Relaxed point defects in Zn2GeTe4 (I-4)

Each is one defect in a periodic cell, named by the atoms that it adds and removes. Nearby atoms may have rearranged, and its site needn't be the most stable one. Unless it was free, the lattice is the bulk crystal's, which may come from another functional.

Ge in place of one Te atom (Ge9Te31Zn16, charge -2), relaxed in r2SCAN+rVV10:
56
Lattice="-11.8175 0 0 0 -11.8175 0 -5.9088 -5.9088 11.8703" pbc="T T T"
Zn -5.977 -11.822 0.054
Ge -2.942 -8.96 0.096
Zn -11.8 -5.866 0.079
Te -7.472 -7.165 1.459
Te -4.304 -4.481 1.533
Te -10.136 -10.382 1.617
Te -1.616 -7.329 1.627
Te -7.593 -1.42 1.55
Te -1.625 -1.297 1.566
Te -4.38 -10.465 1.702
Te -10.296 -4.512 1.715
Zn -5.989 -2.937 2.904
Zn -11.839 -8.903 3.013
Zn -6.033 -8.814 2.975
Zn -11.885 -2.902 2.955
Te -4.437 -13.169 4.328
Te -10.322 -13.105 4.337
Te -4.41 -7.232 4.348
Te -13.462 -4.55 4.284
Te -7.521 -4.568 4.32
Te -13.381 -10.522 4.396
Te -10.275 -7.295 4.401
Te -7.605 -10.326 4.504
Zn -8.863 -14.703 5.885
Ge -5.952 -11.753 5.929
Zn -2.949 -8.845 5.907
Ge -11.845 -5.839 5.886
Zn -3.095 -3.014 5.887
Ge -6.003 -5.939 5.96
Ge -11.802 -11.82 6.091
Zn -9.3 -8.847 6.311
Te -13.216 -13.581 7.431
Te -7.222 -13.376 7.522
Te -4.524 -10.245 7.541
Te -13.126 -7.442 7.495
Te -10.448 -4.305 7.498
Te -7.305 -7.532 7.575
Te -4.64 -4.392 7.562
Ge -10.511 -10.504 7.718
Zn -14.528 -11.774 8.739
Zn -8.912 -11.862 8.899
Zn -14.807 -5.961 8.925
Zn -8.743 -5.797 8.891
Te -12.539 -10.236 9.597
Te -13.241 -16.117 10.279
Te -7.188 -16.06 10.349
Te -10.318 -13.578 10.282
Te -16.211 -13.209 10.256
Te -7.332 -10.234 10.296
Te -16.259 -7.594 10.325
Te -10.362 -7.347 10.276
Zn -11.691 -11.794 11.639
Ge -14.77 -14.699 11.842
Ge -14.562 -9.18 11.75
Ge -8.851 -8.793 11.843
Zn -17.592 -5.958 11.854

Ge in place of one Zn atom (Ge9Te32Zn15, charge +2), relaxed in r2SCAN+rVV10:
56
Lattice="-11.8175 0 0 0 -11.8175 0 -5.9088 -5.9088 11.8703" pbc="T T T"
Te -10.148 -10.499 1.63
Te -4.284 -10.461 1.62
Te -7.514 -7.285 1.599
Te -1.642 -7.257 1.608
Te -4.281 -4.552 1.584
Te -10.162 -4.521 1.618
Te -7.539 -1.356 1.573
Te -1.627 -1.393 1.604
Ge -11.819 -8.883 2.921
Zn -5.909 -8.872 2.96
Zn -11.817 -2.963 2.95
Zn -5.911 -2.954 2.963
Te -10.253 -13.163 4.334
Te -13.39 -10.472 4.329
Te -7.465 -10.483 4.338
Te -10.262 -7.254 4.311
Te -4.368 -7.23 4.334
Te -13.403 -4.553 4.321
Te -7.49 -4.567 4.342
Te -4.345 -13.144 4.351
Zn -8.839 -14.757 5.942
Ge -11.876 -5.878 5.948
Ge -5.923 -5.903 5.946
Zn -2.962 -2.959 5.943
Ge -11.772 -11.846 5.966
Ge -5.911 -11.815 5.95
Zn -8.824 -8.906 5.951
Zn -2.985 -8.798 5.952
Te -13.143 -13.401 7.544
Te -10.488 -10.228 7.541
Te -4.553 -10.246 7.522
Te -13.129 -7.502 7.549
Te -7.243 -7.492 7.539
Te -10.474 -4.347 7.513
Te -4.583 -4.334 7.535
Te -7.219 -13.401 7.554
Zn -14.773 -11.82 8.901
Zn -8.85 -11.819 8.877
Zn -14.778 -5.911 8.874
Zn -8.858 -5.912 8.898
Te -13.219 -16.104 10.263
Te -7.299 -16.089 10.284
Te -16.358 -13.439 10.274
Te -10.433 -13.414 10.258
Te -13.226 -10.18 10.26
Te -7.305 -10.203 10.28
Te -16.348 -7.5 10.264
Te -10.425 -7.517 10.264
Zn -11.835 -11.806 11.841
Zn -11.802 -5.9 11.848
Ge -8.92 -14.805 11.852
Ge -14.742 -14.732 11.852
Zn -17.664 -11.764 11.852
Ge -8.868 -8.859 11.865
Ge -14.79 -8.849 11.856
Zn -5.959 -5.946 11.85

Ge in place of one Zn atom (Ge9Te32Zn15, charge +1, atomic moments summing to 0.6 μB), relaxed in r2SCAN+rVV10:
56
Lattice="-11.8175 0 0 0 -11.8175 0 -5.9088 -5.9088 11.8703" pbc="T T T"
Te -10.1 -10.541 1.536
Te -4.277 -10.446 1.612
Te -7.52 -7.305 1.582
Te -1.679 -7.217 1.57
Te -10.177 -4.53 1.6
Te -4.283 -4.543 1.608
Te -7.52 -1.374 1.586
Te -1.612 -1.4 1.585
Ge -11.81 -8.89 2.949
Zn -5.91 -8.872 2.959
Zn -11.813 -2.966 2.954
Zn -5.906 -2.957 2.971
Te -10.267 -13.148 4.336
Te -7.475 -10.476 4.34
Te -4.37 -7.235 4.343
Te -13.391 -4.557 4.335
Te -7.487 -4.551 4.341
Te -4.36 -13.149 4.354
Te -13.486 -10.539 4.373
Te -10.199 -7.167 4.378
Zn -8.861 -14.755 5.941
Zn -2.956 -14.77 5.939
Ge -5.93 -5.902 5.945
Ge -11.822 -11.84 5.957
Ge -5.92 -11.809 5.954
Zn -8.825 -8.878 5.954
Zn -2.989 -8.82 5.96
Ge -11.839 -5.866 5.964
Te -7.23 -13.403 7.549
Te -10.485 -10.24 7.52
Te -4.584 -10.237 7.547
Te -13.124 -7.501 7.537
Te -4.574 -4.336 7.527
Te -13.145 -13.415 7.559
Te -7.23 -7.488 7.561
Te -10.48 -4.317 7.552
Zn -14.778 -11.821 8.887
Zn -8.857 -11.816 8.879
Zn -14.76 -5.91 8.87
Zn -8.862 -5.907 8.898
Te -13.184 -16.106 10.238
Te -16.33 -7.518 10.244
Te -7.308 -16.092 10.281
Te -16.344 -13.438 10.265
Te -10.439 -13.408 10.259
Te -13.225 -10.198 10.266
Te -7.309 -10.19 10.27
Te -10.428 -7.516 10.265
Ge -14.74 -14.769 11.83
Zn -17.687 -11.787 11.843
Zn -5.935 -5.946 11.824
Ge -8.901 -14.773 11.858
Zn -11.823 -11.804 11.857
Ge -14.777 -8.851 11.864
Ge -8.88 -8.867 11.868
Zn -11.804 -5.902 11.855
